Relaxed structures from a DFT study of these cases:
- MoO2Cl2 adsorbed on a full inhibitor layer of ethanol (bound by EtOH + OH* → C2H5O* + H2O; 4.7 per nm²) on amorphous Ta2O5 with 4.7 OH per nm²
- the reaction [C2H5O]* + MoO2Cl2 → Cl* + [C2H5O]MoO2Cl at a full inhibitor layer of ethanol (bound by EtOH + OH* → C2H5O* + H2O; 4.7 per nm²) on amorphous Ta2O5 with 4.7 OH per nm²
- MoO2Cl2 adsorbed on a full inhibitor layer of ethanol (bound by EtOH + OH* → C2H5O* + H2O; 4.7 per nm²), less one molecule per cell, on amorphous Ta2O5 with 4.7 OH per nm²
- the reaction O-H* + MoO2Cl2 → O-MoO2Cl* + HCl at a full inhibitor layer of ethanol (bound by EtOH + OH* → C2H5O* + H2O; 4.7 per nm²), less one molecule per cell, on amorphous Ta2O5 with 4.7 OH per nm²
- the reaction O-H* + MoO2Cl2 → O-MoOCl2(OH)* at a full inhibitor layer of ethanol (bound by EtOH + OH* → C2H5O* + H2O; 4.7 per nm²), less one molecule per cell, on amorphous Ta2O5 with 4.7 OH per nm²
- the reaction [C2H5O]* + MoO2Cl2 → Cl* + [C2H5O]MoO2Cl at a full inhibitor layer of ethanol (bound by EtOH + OH* → C2H5O* + H2O; 4.7 per nm²), less one molecule per cell, on amorphous Ta2O5 with 4.7 OH per nm²

They can include metastable forms and reference structures, such as a clean host or a free molecule. Learned potentials proposed many of the starting structures, and made any amorphous part.

A slab (C10Cl2H32MoO68Ta24), relaxed in r2SCAN+rVV10 with the first 49 atoms held:
137
Lattice="11.1278 0 0 -0.443 11.4116 0 0 0 27.5" pbc="T T F"
H 3.724 9.519 6
H 2.882 7.387 6.176
O 2.842 9.295 6.318
O 2.924 6.495 6.567
H 0.595 9.244 6.573
H 1.854 0.684 7.546
O 0.745 9.534 7.479
H 6.773 5.905 7.679
O 9.882 7.999 7.74
O 7.698 6.181 7.752
O 4.599 10.291 7.785
O 2.536 0.328 8.125
O 4.84 5.154 8.054
Ta 2.679 9.712 8.248
Ta 3.183 6.081 8.387
O 7.596 0.341 8.471
O 9.711 10.951 8.577
H 5.228 4.593 8.747
O 1.61 5.16 8.701
O 10.525 2.332 8.774
O 10.202 5.142 8.752
Ta 9.133 6.652 8.841
O 3.209 7.957 8.753
Ta 5.841 0.005 9.033
O 1.934 2.64 8.963
Ta 10.502 9.309 9.037
O 4.866 1.625 9.154
Ta 9.224 1.087 9.33
Ta 0.371 3.85 9.551
O 7.918 2.576 9.663
O 1.227 9.525 9.707
Ta 3.028 1.444 9.814
O 8.508 8.423 9.819
O 3.427 10.754 9.916
O -0.254 7.551 10.129
O 3.652 5.793 10.381
O 8.093 5.995 10.474
O 5.946 4.169 10.618
O 5.814 10.594 10.649
Ta 7.89 4.029 10.814
O 9.86 3.814 10.904
O 9.649 0.663 11.041
O 5.704 8.032 10.97
O 10.435 9.963 11.014
O 1.763 1.004 11.234
O 3.557 2.826 11.165
O 1.224 3.877 11.188
Ta 7.494 7.897 11.373
O 2.809 8.551 11.393
Ta 4.322 4.62 11.558
Ta 0.785 8.391 11.579
Ta 4.372 9.495 11.571
Ta -0.213 11.393 12.216
O 1.273 6.793 12.506
O 7.663 9.411 12.467
O -0.051 2.015 12.565
O 7.989 3.489 12.565
O 3.791 11.084 12.588
Ta 1.931 2.718 12.7
O 10.179 8.063 12.685
O 0.994 9.969 12.728
O 5.335 5.641 12.83
Ta 9.997 3.575 13.002
O 2.931 4.583 12.995
O 7.691 6.822 12.997
O 9.926 5.412 13.051
O 4.868 8.854 13.343
O 3.598 2.216 13.613
O 9.691 11.073 13.67
O 1.617 0.855 13.802
O 0.753 3.908 13.783
Ta 3.468 0.371 14.107
Ta 1.734 5.799 14.14
Ta 9.625 7.043 14.111
O 7.189 0.097 14.178
Ta 8.135 10.223 14.162
Ta 6.513 5.859 14.278
O 3.049 7.102 14.563
O 9.322 3.192 14.77
O 6.401 4.125 14.894
O 0.13 6.71 14.941
O 8.648 8.541 14.94
Ta 4.142 8.558 15.079
O 2.953 9.974 15.069
O 8.318 5.731 15.178
O 4.792 0.762 15.478
O 5.606 6.931 15.526
O 1.975 4.941 15.796
O 5.75 9.677 15.777
H 1.848 2.183 15.94
Ta 6.564 0.403 16.035
Ta 8.047 3.841 15.997
H 0.008 0.195 16.124
O 8.093 10.95 16.113
O 7.284 2.133 16.367
H 6.166 9.224 16.556
H 3.281 2.878 16.739
H 0.431 3.997 16.732
C 2.199 2.759 16.799
C 1.517 4.114 16.831
C 10.613 0.299 17.078
O 4.075 8.011 17.082
H 9.373 9.691 17.109
H 10.255 1.328 17.159
C 9.026 10.726 17.18
O 6.705 5.182 17.293
O 4.062 5.3 17.31
H 1.421 8.168 17.41
O 9.129 4.083 17.498
H 10.87 6.119 17.607
Mo 5.385 6.294 17.558
H 1.953 2.198 17.703
H 9.223 6.779 17.686
H 3.299 9.809 17.722
H 1.725 4.616 17.783
H 0.2 0.116 17.884
O 6.291 0.065 17.855
Cl 6.946 8.204 18.08
C 3.375 8.779 18.085
H 8.487 10.832 18.124
C 9.983 6.22 18.233
C 2.01 8.177 18.331
C 9.448 4.865 18.64
H 2.102 7.151 18.691
H 3.989 8.786 18.989
H 10.245 6.793 19.125
H 1.472 8.76 19.082
H 8.107 1.506 19.21
H 10.189 4.3 19.215
H 8.544 4.967 19.249
C 6.472 0.094 19.251
H 6.513 2.248 19.377
H 6.626 10.636 19.543
C 7.125 1.394 19.674
H 5.043 11.398 19.715
Cl 5.058 6.295 19.845
H 7.249 1.414 20.759

A slab (C10H32O66Ta24), relaxed in r2SCAN+rVV10 with the first 49 atoms held:
132
Lattice="11.1278 0 0 -0.443 11.4116 0 0 0 27.5" pbc="T T F"
H 3.724 9.519 6
H 2.882 7.387 6.176
O 2.842 9.295 6.318
O 2.924 6.495 6.567
H 0.595 9.244 6.573
H 1.854 0.684 7.546
O 0.745 9.534 7.479
H 6.773 5.905 7.679
O 9.882 7.999 7.74
O 7.698 6.181 7.752
O 4.599 10.291 7.785
O 2.536 0.328 8.125
O 4.84 5.154 8.054
Ta 2.679 9.712 8.248
Ta 3.183 6.081 8.387
O 7.596 0.341 8.471
O 9.711 10.951 8.577
H 5.228 4.593 8.747
O 1.61 5.16 8.701
O 10.525 2.332 8.774
O 10.202 5.142 8.752
Ta 9.133 6.652 8.841
O 3.209 7.957 8.753
Ta 5.841 0.005 9.033
O 1.934 2.64 8.963
Ta 10.502 9.309 9.037
O 4.866 1.625 9.154
Ta 9.224 1.087 9.33
Ta 0.371 3.85 9.551
O 7.918 2.576 9.663
O 1.227 9.525 9.707
Ta 3.028 1.444 9.814
O 8.508 8.423 9.819
O 3.427 10.754 9.916
O -0.254 7.551 10.129
O 3.652 5.793 10.381
O 8.093 5.995 10.474
O 5.946 4.169 10.618
O 5.814 10.594 10.649
Ta 7.89 4.029 10.814
O 9.86 3.814 10.904
O 9.649 0.663 11.041
O 5.704 8.032 10.97
O 10.435 9.963 11.014
O 1.763 1.004 11.234
O 3.557 2.826 11.165
O 1.224 3.877 11.188
Ta 7.494 7.897 11.373
O 2.809 8.551 11.393
Ta 4.324 4.612 11.556
Ta 0.808 8.412 11.558
Ta 4.374 9.512 11.607
Ta -0.199 11.399 12.21
O 7.701 9.419 12.45
O 1.228 6.782 12.463
O 3.785 11.21 12.502
O -0.043 2.021 12.561
O 8.008 3.506 12.583
Ta 1.95 2.721 12.71
O 10.183 8.103 12.704
O 0.993 9.977 12.727
O 5.366 5.505 12.907
Ta 10.045 3.596 12.962
O 2.916 4.613 12.958
O 9.938 5.439 12.999
O 7.671 6.836 13.012
O 4.797 8.982 13.349
O 3.582 2.305 13.667
O 9.719 11.109 13.695
O 1.646 0.875 13.772
O 0.768 3.924 13.802
Ta 3.504 0.395 14.071
Ta 1.758 5.827 14.08
Ta 9.641 7.03 14.08
Ta 8.192 10.184 14.14
O 6.719 11.35 14.203
Ta 6.477 5.952 14.346
O 3.069 7.129 14.38
O 9.414 3.19 14.753
O 0.13 6.679 14.939
O 8.642 8.51 14.961
O 2.94 10.086 14.981
O 8.331 5.709 15.162
Ta 4.052 8.554 15.174
O 6.311 4.301 15.301
O 5.647 7.217 15.337
O 4.854 0.809 15.454
O 2.115 5.053 15.802
H 1.755 2.324 15.928
Ta 8.069 3.805 15.897
Ta 6.573 0.379 16.046
O 5.571 9.699 16.024
O 8.047 10.826 16.144
H 11.042 0.216 16.316
O 7.4 2.067 16.271
H 6.257 9.119 16.375
H 0.723 8.601 16.516
H 0.4 4.25 16.587
C 2.04 2.869 16.829
C 1.483 4.281 16.784
H 3.129 2.887 16.898
O 3.37 8.157 16.887
H 9.362 9.596 17.125
C 10.469 0.242 17.245
C 8.939 10.599 17.238
H 10.034 1.238 17.352
H 10.295 6.444 17.374
C 1.145 8.85 17.491
H 1.447 9.896 17.478
O 8.696 4.247 17.586
H 1.635 2.334 17.692
H 8.626 6.943 17.687
H 1.628 4.769 17.76
H 2.032 6.899 17.755
C 2.327 7.953 17.801
O 6.298 0.143 17.911
H 3.245 11.13 17.924
H 0.026 0.07 18.078
C 9.505 6.469 18.127
H 8.352 10.631 18.162
H 0.37 8.722 18.251
H 5.196 9.713 18.533
C 9.183 5.078 18.624
H 2.71 8.153 18.81
C 5.15 10.765 18.839
C 3.707 11.22 18.909
H 10.077 4.596 19.032
H 9.845 7.078 18.968
H 4.091 0.852 19.223
H 8.423 5.103 19.41
H 3.143 10.607 19.616
H 5.641 10.861 19.814

A slab (C10ClH31MoO68Ta24), relaxed in r2SCAN+rVV10 with the first 49 atoms held:
135
Lattice="11.1278 0 0 -0.443 11.4116 0 0 0 27.5" pbc="T T F"
H 3.724 9.519 6
H 2.882 7.387 6.176
O 2.842 9.295 6.318
O 2.924 6.495 6.567
H 0.595 9.244 6.573
H 1.854 0.684 7.546
O 0.745 9.534 7.479
H 6.773 5.905 7.679
O 9.882 7.999 7.74
O 7.698 6.181 7.752
O 4.599 10.291 7.785
O 2.536 0.328 8.125
O 4.84 5.154 8.054
Ta 2.679 9.712 8.248
Ta 3.183 6.081 8.387
O 7.596 0.341 8.471
O 9.711 10.951 8.577
H 5.228 4.593 8.747
O 1.61 5.16 8.701
O 10.525 2.332 8.774
O 10.202 5.142 8.752
Ta 9.133 6.652 8.841
O 3.209 7.957 8.753
Ta 5.841 0.005 9.033
O 1.934 2.64 8.963
Ta 10.502 9.309 9.037
O 4.866 1.625 9.154
Ta 9.224 1.087 9.33
Ta 0.371 3.85 9.551
O 7.918 2.576 9.663
O 1.227 9.525 9.707
Ta 3.028 1.444 9.814
O 8.508 8.423 9.819
O 3.427 10.754 9.916
O -0.254 7.551 10.129
O 3.652 5.793 10.381
O 8.093 5.995 10.474
O 5.946 4.169 10.618
O 5.814 10.594 10.649
Ta 7.89 4.029 10.814
O 9.86 3.814 10.904
O 9.649 0.663 11.041
O 5.704 8.032 10.97
O 10.435 9.963 11.014
O 1.763 1.004 11.234
O 3.557 2.826 11.165
O 1.224 3.877 11.188
Ta 7.494 7.897 11.373
O 2.809 8.551 11.393
Ta 4.323 4.618 11.553
Ta 0.784 8.397 11.581
Ta 4.37 9.502 11.574
Ta -0.216 11.396 12.218
O 1.264 6.795 12.499
O 7.699 9.396 12.466
O -0.053 2.019 12.554
O 7.996 3.484 12.562
O 3.807 11.104 12.569
Ta 1.925 2.734 12.707
O 10.191 8.07 12.721
O 0.991 9.978 12.725
O 5.337 5.642 12.825
Ta 10.006 3.568 13.002
O 2.93 4.603 12.988
O 9.93 5.411 13.021
O 7.679 6.811 12.995
O 4.873 8.866 13.357
O 3.597 2.252 13.61
O 9.695 11.095 13.687
O 1.62 0.878 13.796
O 0.757 3.907 13.809
Ta 3.474 0.401 14.086
Ta 1.785 5.837 14.134
Ta 9.635 6.998 14.109
Ta 8.169 10.176 14.177
O 6.676 11.31 14.21
Ta 6.518 5.839 14.273
O 3.034 7.141 14.55
O 9.316 3.147 14.752
O 6.384 4.073 14.809
O 0.129 6.66 14.96
O 8.625 8.485 14.957
O 2.881 10.01 14.995
Ta 4.154 8.674 15.098
O 8.3 5.686 15.154
O 4.757 0.779 15.489
O 5.555 6.888 15.545
O 2.107 4.984 15.827
H 1.835 2.221 15.916
Ta 7.977 3.72 15.95
O 5.454 9.71 15.982
Ta 6.48 0.237 16.079
O 8.029 10.829 16.155
O 7.274 2.02 16.318
H -0.434 11.182 16.33
H 0.393 4.092 16.521
H 1.279 8.62 16.474
C 2.078 2.778 16.823
C 1.46 4.162 16.768
H 3.162 2.844 16.926
O 3.862 7.722 17.076
H 10.287 1.025 17.244
O 6.56 5.108 17.169
H 9.11 9.452 17.228
C 10.111 11.378 17.234
C 8.864 10.518 17.275
O 9.011 4.053 17.476
Mo 5.287 6.279 17.475
H 10.555 6.255 17.511
C 1.658 8.761 17.487
H 8.863 6.765 17.585
H 2.084 9.761 17.572
H 1.674 2.224 17.674
H 2.21 6.697 17.728
H 1.546 4.637 17.755
O 6.182 0.089 17.942
C 2.648 7.689 17.868
O 4.099 5.285 18.094
C 9.668 6.287 18.147
H -0.386 11.169 18.102
H 0.809 8.691 18.173
H 8.284 10.702 18.183
H 3.581 0.343 18.319
H 4.722 9.803 18.439
C 9.267 4.893 18.584
H 2.947 7.79 18.916
C 4.973 10.777 18.875
H 9.884 6.899 19.026
C 4.162 0.143 19.222
H 10.068 4.424 19.164
H 8.369 4.925 19.211
Cl 6.177 7.43 19.207
H 4.415 1.101 19.679
H 5.582 10.599 19.768
H 3.099 10.987 19.92

A slab (C10Cl2H32MoO68Ta24), relaxed in r2SCAN+rVV10 with the first 49 atoms held:
137
Lattice="11.1278 0 0 -0.443 11.4116 0 0 0 27.5" pbc="T T F"
H 3.724 9.519 6
H 2.882 7.387 6.176
O 2.842 9.295 6.318
O 2.924 6.495 6.567
H 0.595 9.244 6.573
H 1.854 0.684 7.546
O 0.745 9.534 7.479
H 6.773 5.905 7.679
O 9.882 7.999 7.74
O 7.698 6.181 7.752
O 4.599 10.291 7.785
O 2.536 0.328 8.125
O 4.84 5.154 8.054
Ta 2.679 9.712 8.248
Ta 3.183 6.081 8.387
O 7.596 0.341 8.471
O 9.711 10.951 8.577
H 5.228 4.593 8.747
O 1.61 5.16 8.701
O 10.525 2.332 8.774
O 10.202 5.142 8.752
Ta 9.133 6.652 8.841
O 3.209 7.957 8.753
Ta 5.841 0.005 9.033
O 1.934 2.64 8.963
Ta 10.502 9.309 9.037
O 4.866 1.625 9.154
Ta 9.224 1.087 9.33
Ta 0.371 3.85 9.551
O 7.918 2.576 9.663
O 1.227 9.525 9.707
Ta 3.028 1.444 9.814
O 8.508 8.423 9.819
O 3.427 10.754 9.916
O -0.254 7.551 10.129
O 3.652 5.793 10.381
O 8.093 5.995 10.474
O 5.946 4.169 10.618
O 5.814 10.594 10.649
Ta 7.89 4.029 10.814
O 9.86 3.814 10.904
O 9.649 0.663 11.041
O 5.704 8.032 10.97
O 10.435 9.963 11.014
O 1.763 1.004 11.234
O 3.557 2.826 11.165
O 1.224 3.877 11.188
Ta 7.494 7.897 11.373
O 2.809 8.551 11.393
Ta 4.325 4.619 11.554
Ta 0.799 8.393 11.586
Ta 4.358 9.527 11.576
Ta -0.224 11.393 12.228
O -0.043 2.015 12.532
O 1.321 6.792 12.513
O 7.737 9.382 12.473
O 3.793 11.165 12.533
O 7.994 3.522 12.589
Ta 1.946 2.718 12.695
O 1.003 9.987 12.713
O 10.262 8.081 12.784
O 2.925 4.613 12.949
O 9.955 5.437 12.938
O 5.354 5.592 12.856
Ta 10.058 3.584 12.964
O 7.705 6.819 12.992
O 4.795 8.958 13.373
O 3.585 2.29 13.647
O 9.678 11.103 13.698
O 1.621 0.89 13.784
O 0.768 3.919 13.783
Ta 3.477 0.403 14.085
Ta 1.779 5.792 14.14
Ta 9.655 6.943 14.097
Ta 8.195 10.108 14.212
Ta 6.486 5.955 14.306
O 6.575 11.046 14.276
O 2.93 7.243 14.622
O 9.44 3.151 14.716
O 0.124 6.497 14.986
O 8.663 8.429 14.976
O 2.854 10.064 14.97
O 8.296 5.638 15.118
Ta 4.081 8.655 15.112
O 6.21 4.277 15.162
O 5.659 7.249 15.303
O 4.76 0.769 15.491
Ta 7.925 3.614 15.747
O 2.412 4.863 15.657
O 7.311 1.897 15.944
H 3.924 3.522 15.896
H 1.692 2.329 16.021
H 0.967 8.796 16.035
Ta 6.423 0.112 16.127
H 11.025 0.103 16.248
O 7.992 10.738 16.188
O 5.231 9.687 16.412
C 3.08 3.924 16.466
H 6.132 7.463 16.848
C 2.145 2.808 16.892
H 1.951 6.662 16.94
O 3.396 8.106 17.134
C 0.985 8.592 17.106
C 10.459 0.215 17.176
H 10.044 1.225 17.201
H 9.312 9.576 17.243
H 3.481 4.45 17.343
C 8.914 10.594 17.28
H 10.801 5.297 17.363
H 0.027 8.144 17.38
H 2.7 2.055 17.457
H 1.336 3.189 17.517
O 8.398 4.072 17.49
C 2.071 7.606 17.47
H 1.105 9.53 17.644
H 8.462 6.12 17.713
O 5.96 7.452 17.826
O 6.432 0.525 17.947
H 0.023 0.106 18.015
H 5.619 3.061 18.025
C 8.826 5.223 18.225
H 8.347 10.705 18.206
C 10.331 5.232 18.347
H 2.069 7.408 18.542
Mo 4.734 8.628 18.553
H 7.722 1.889 18.75
H 10.681 4.327 18.848
Cl 3.4 10.529 18.836
H 10.646 6.093 18.94
C 6.734 1.464 18.955
C 5.678 2.55 18.989
H 4.701 2.121 19.213
H 8.342 5.171 19.203
O 4.024 7.671 19.711
H 5.92 3.288 19.756
H 6.775 0.93 19.909
Cl 6.376 9.58 19.871

A slab (C10H32O66Ta24), relaxed in r2SCAN+rVV10 with the first 49 atoms held:
132
Lattice="11.1278 0 0 -0.443 11.4116 0 0 0 27.5" pbc="T T F"
H 3.724 9.519 6
H 2.882 7.387 6.176
O 2.842 9.295 6.318
O 2.924 6.495 6.567
H 0.595 9.244 6.573
H 1.854 0.684 7.546
O 0.745 9.534 7.479
H 6.773 5.905 7.679
O 9.882 7.999 7.74
O 7.698 6.181 7.752
O 4.599 10.291 7.785
O 2.536 0.328 8.125
O 4.84 5.154 8.054
Ta 2.679 9.712 8.248
Ta 3.183 6.081 8.387
O 7.596 0.341 8.471
O 9.711 10.951 8.577
H 5.228 4.593 8.747
O 1.61 5.16 8.701
O 10.525 2.332 8.774
O 10.202 5.142 8.752
Ta 9.133 6.652 8.841
O 3.209 7.957 8.753
Ta 5.841 0.005 9.033
O 1.934 2.64 8.963
Ta 10.502 9.309 9.037
O 4.866 1.625 9.154
Ta 9.224 1.087 9.33
Ta 0.371 3.85 9.551
O 7.918 2.576 9.663
O 1.227 9.525 9.707
Ta 3.028 1.444 9.814
O 8.508 8.423 9.819
O 3.427 10.754 9.916
O -0.254 7.551 10.129
O 3.652 5.793 10.381
O 8.093 5.995 10.474
O 5.946 4.169 10.618
O 5.814 10.594 10.649
Ta 7.89 4.029 10.814
O 9.86 3.814 10.904
O 9.649 0.663 11.041
O 5.704 8.032 10.97
O 10.435 9.963 11.014
O 1.763 1.004 11.234
O 3.557 2.826 11.165
O 1.224 3.877 11.188
Ta 7.494 7.897 11.373
O 2.809 8.551 11.393
Ta 4.32 4.614 11.556
Ta 0.818 8.4 11.561
Ta 4.373 9.517 11.609
Ta -0.191 11.393 12.206
O 1.25 6.758 12.444
O 7.716 9.413 12.454
O 3.792 11.224 12.504
O -0.044 2.017 12.563
O 8.005 3.502 12.581
Ta 1.948 2.728 12.708
O 10.224 8.1 12.746
O 1.004 9.976 12.72
O 2.909 4.627 12.941
O 5.365 5.526 12.896
Ta 10.043 3.591 12.961
O 9.924 5.44 13.001
O 7.684 6.844 13.02
O 4.792 8.991 13.348
O 3.582 2.333 13.681
O 9.73 11.103 13.696
O 1.662 0.884 13.767
O 0.757 3.928 13.791
Ta 3.522 0.419 14.074
Ta 1.738 5.824 14.096
Ta 9.643 7.016 14.095
Ta 8.204 10.182 14.148
O 6.731 11.349 14.214
Ta 6.472 5.962 14.336
O 2.949 7.251 14.395
O 9.409 3.192 14.751
O 0.125 6.606 14.977
O 8.647 8.505 14.969
O 2.947 10.138 15.014
O 6.301 4.285 15.247
O 8.318 5.717 15.181
Ta 4.031 8.58 15.18
O 5.596 7.2 15.322
O 4.884 0.84 15.452
O 2.383 4.966 15.659
H 3.966 3.69 15.778
Ta 8.047 3.796 15.88
H 1.803 2.395 15.992
O 5.583 9.699 16.026
Ta 6.588 0.373 16.061
O 8.075 10.841 16.146
H 11.115 0.153 16.213
O 7.409 2.068 16.318
C 3.14 4.042 16.402
H 0.806 8.729 16.395
H 6.255 9.11 16.39
C 2.29 2.866 16.849
O 3.378 8.168 16.91
C 10.554 0.264 17.143
H 10.151 1.277 17.182
H 9.382 9.635 17.168
C 8.993 10.657 17.229
H 2.922 2.124 17.344
H 3.567 4.562 17.27
H 1.997 6.722 17.302
H 0.058 5.183 17.384
C 1.08 8.669 17.45
H 1.508 3.178 17.543
O 8.621 4.337 17.572
H 9.007 6.351 17.635
C 2.256 7.731 17.64
H 1.32 9.673 17.8
O 6.309 0.12 17.919
H 0.115 0.134 17.98
H 0.216 8.301 18.008
H 3.323 10.801 17.955
C 9.221 5.451 18.224
H 8.432 10.764 18.162
C 10.708 5.232 18.365
H 5.428 9.632 18.566
H 2.537 7.674 18.699
H 10.905 4.305 18.905
H 0.029 6.057 18.923
C 5.261 10.675 18.86
C 3.775 10.954 18.936
H 8.736 5.551 19.199
H 4.037 0.571 19.252
H 3.295 10.279 19.647
H 5.744 10.838 19.829

A slab (C10Cl2H32MoO68Ta24), relaxed in r2SCAN+rVV10 with the first 49 atoms held:
137
Lattice="11.1278 0 0 -0.443 11.4116 0 0 0 27.5" pbc="T T F"
H 3.724 9.519 6
H 2.882 7.387 6.176
O 2.842 9.295 6.318
O 2.924 6.495 6.567
H 0.595 9.244 6.573
H 1.854 0.684 7.546
O 0.745 9.534 7.479
H 6.773 5.905 7.679
O 9.882 7.999 7.74
O 7.698 6.181 7.752
O 4.599 10.291 7.785
O 2.536 0.328 8.125
O 4.84 5.154 8.054
Ta 2.679 9.712 8.248
Ta 3.183 6.081 8.387
O 7.596 0.341 8.471
O 9.711 10.951 8.577
H 5.228 4.593 8.747
O 1.61 5.16 8.701
O 10.525 2.332 8.774
O 10.202 5.142 8.752
Ta 9.133 6.652 8.841
O 3.209 7.957 8.753
Ta 5.841 0.005 9.033
O 1.934 2.64 8.963
Ta 10.502 9.309 9.037
O 4.866 1.625 9.154
Ta 9.224 1.087 9.33
Ta 0.371 3.85 9.551
O 7.918 2.576 9.663
O 1.227 9.525 9.707
Ta 3.028 1.444 9.814
O 8.508 8.423 9.819
O 3.427 10.754 9.916
O -0.254 7.551 10.129
O 3.652 5.793 10.381
O 8.093 5.995 10.474
O 5.946 4.169 10.618
O 5.814 10.594 10.649
Ta 7.89 4.029 10.814
O 9.86 3.814 10.904
O 9.649 0.663 11.041
O 5.704 8.032 10.97
O 10.435 9.963 11.014
O 1.763 1.004 11.234
O 3.557 2.826 11.165
O 1.224 3.877 11.188
Ta 7.494 7.897 11.373
O 2.809 8.551 11.393
Ta 4.316 4.608 11.55
Ta 0.818 8.391 11.564
Ta 4.371 9.521 11.606
Ta -0.184 11.387 12.208
O 1.253 6.751 12.445
O 7.701 9.401 12.473
O 3.796 11.223 12.512
O -0.043 2.012 12.579
O 7.996 3.494 12.566
Ta 1.943 2.73 12.717
O 1.008 9.969 12.719
O 10.23 8.09 12.752
O 2.909 4.629 12.944
O 5.375 5.526 12.873
Ta 10.029 3.584 12.962
O 7.71 6.832 13.024
O 9.904 5.427 13.052
O 4.808 8.997 13.345
O 3.584 2.34 13.684
O 9.736 11.082 13.692
O 1.679 0.878 13.765
O 0.749 3.928 13.801
Ta 3.543 0.43 14.086
Ta 1.753 5.832 14.109
Ta 9.656 7.033 14.121
O 7.238 0.038 14.221
Ta 8.198 10.198 14.162
Ta 6.508 5.927 14.295
O 2.945 7.276 14.404
O 9.297 3.175 14.716
O 0.147 6.628 14.979
O 8.655 8.512 14.975
O 2.976 10.147 15.04
O 6.383 4.188 15.123
Ta 4.06 8.588 15.169
O 8.326 5.733 15.274
O 5.601 7.148 15.262
O 4.936 0.863 15.436
O 2.414 4.976 15.664
H 3.926 3.614 15.785
H 1.678 2.416 15.929
Ta 8.065 3.833 15.945
O 5.672 9.712 15.93
Ta 6.631 0.401 16.076
O 8.104 10.847 16.157
H -0.31 11.012 16.273
C 3.096 3.985 16.396
O 7.449 2.105 16.462
H 6.226 9.159 16.493
C 2.179 2.847 16.798
O 3.58 8.148 16.937
H 10.491 0.941 17.144
H 5.491 5.587 17.115
H 0.932 7.696 17.061
H 9.147 9.418 17.207
C 10.253 11.28 17.17
H 2.765 2.067 17.291
H 3.518 4.449 17.297
C 8.961 10.496 17.256
H 7.405 7.178 17.424
H 1.407 3.189 17.488
Cl 9.786 3.871 17.728
O 7.124 4.538 17.794
O 6.274 0.093 17.896
H 2.922 6.502 17.942
H 3.233 10.923 17.94
C 6.114 5.561 18.009
C 2.861 7.594 18.009
C 1.415 8.044 17.976
H 1.356 9.132 18.014
H -0.256 11.072 18.046
H 8.421 10.723 18.178
C 6.776 6.892 18.269
H 5.994 7.643 18.4
H 5.273 9.696 18.673
H 0.876 7.632 18.832
H 5.493 5.244 18.85
H 3.343 7.905 18.945
C 5.157 10.765 18.887
C 3.689 11.137 18.909
H 4.018 0.786 19.133
H 7.384 6.862 19.175
Mo 7.66 3.385 19.335
O 6.107 2.821 19.662
H 3.166 10.561 19.676
Cl 8.9 1.534 19.841
H 5.635 10.977 19.849
O 7.988 4.49 20.552

A slab (C8ClH27O65Ta24), relaxed in r2SCAN+rVV10 with the first 49 atoms held:
125
Lattice="11.1278 0 0 -0.443 11.4116 0 0 0 27.5" pbc="T T F"
H 3.724 9.519 6
H 2.882 7.387 6.176
O 2.842 9.295 6.318
O 2.924 6.495 6.567
H 0.595 9.244 6.573
H 1.854 0.684 7.546
O 0.745 9.534 7.479
H 6.773 5.905 7.679
O 9.882 7.999 7.74
O 7.698 6.181 7.752
O 4.599 10.291 7.785
O 2.536 0.328 8.125
O 4.84 5.154 8.054
Ta 2.679 9.712 8.248
Ta 3.183 6.081 8.387
O 7.596 0.341 8.471
O 9.711 10.951 8.577
H 5.228 4.593 8.747
O 1.61 5.16 8.701
O 10.525 2.332 8.774
O 10.202 5.142 8.752
Ta 9.133 6.652 8.841
O 3.209 7.957 8.753
Ta 5.841 0.005 9.033
O 1.934 2.64 8.963
Ta 10.502 9.309 9.037
O 4.866 1.625 9.154
Ta 9.224 1.087 9.33
Ta 0.371 3.85 9.551
O 7.918 2.576 9.663
O 1.227 9.525 9.707
Ta 3.028 1.444 9.814
O 8.508 8.423 9.819
O 3.427 10.754 9.916
O -0.254 7.551 10.129
O 3.652 5.793 10.381
O 8.093 5.995 10.474
O 5.946 4.169 10.618
O 5.814 10.594 10.649
Ta 7.89 4.029 10.814
O 9.86 3.814 10.904
O 9.649 0.663 11.041
O 5.704 8.032 10.97
O 10.435 9.963 11.014
O 1.763 1.004 11.234
O 3.557 2.826 11.165
O 1.224 3.877 11.188
Ta 7.494 7.897 11.373
O 2.809 8.551 11.393
Ta 4.319 4.61 11.555
Ta 0.818 8.397 11.56
Ta 4.372 9.519 11.612
Ta -0.189 11.391 12.207
O 1.242 6.751 12.43
O 7.717 9.412 12.451
O 3.787 11.229 12.502
O -0.046 2.018 12.565
O 8.01 3.499 12.58
Ta 1.944 2.729 12.713
O 10.221 8.101 12.744
O 1.004 9.975 12.721
O 2.904 4.627 12.93
O 5.369 5.5 12.911
Ta 10.047 3.598 12.951
O 9.917 5.443 13.006
O 7.679 6.843 13.023
O 4.796 9.003 13.351
O 3.573 2.337 13.69
O 9.729 11.105 13.694
O 1.658 0.884 13.767
O 0.754 3.932 13.792
Ta 3.518 0.419 14.075
Ta 1.754 5.835 14.09
Ta 9.653 7.023 14.104
Ta 8.204 10.182 14.147
O 6.726 11.344 14.206
Ta 6.478 5.962 14.338
O 2.963 7.261 14.355
O 9.395 3.203 14.753
O 0.142 6.625 14.965
O 8.646 8.506 14.966
O 2.942 10.141 15.018
O 8.326 5.714 15.189
Ta 4.026 8.582 15.182
O 6.327 4.278 15.27
O 5.599 7.203 15.311
O 4.885 0.845 15.446
O 2.41 4.985 15.642
H 3.87 3.592 15.906
Ta 8.067 3.811 15.889
Ta 6.59 0.378 16.049
H 1.621 2.461 16.03
O 5.574 9.708 16.033
O 8.072 10.843 16.14
H 0.017 0.061 16.218
O 7.422 2.085 16.273
H 6.239 9.124 16.417
C 3.038 4.034 16.464
H 0.766 8.654 16.56
C 2.056 2.961 16.898
O 3.362 8.136 16.888
C 10.573 0.212 17.136
H 10.203 1.239 17.144
H 9.334 9.609 17.191
C 8.98 10.644 17.233
H 3.454 4.553 17.337
H 2.045 6.661 17.374
H 2.568 2.215 17.51
H 1.238 3.392 17.48
C 1.101 8.584 17.597
C 2.307 7.673 17.699
O 6.324 0.152 17.907
H 0.117 0.084 17.987
Cl 8.789 4.344 18.008
H 1.335 9.588 17.954
H 3.361 10.745 17.98
H 0.282 8.179 18.197
H 8.418 10.786 18.159
H 5.513 9.678 18.63
H 2.669 7.619 18.732
C 5.306 10.725 18.884
C 3.811 10.957 18.951
H 4.04 0.58 19.224
H 3.357 10.298 19.694
H 5.785 10.944 19.843
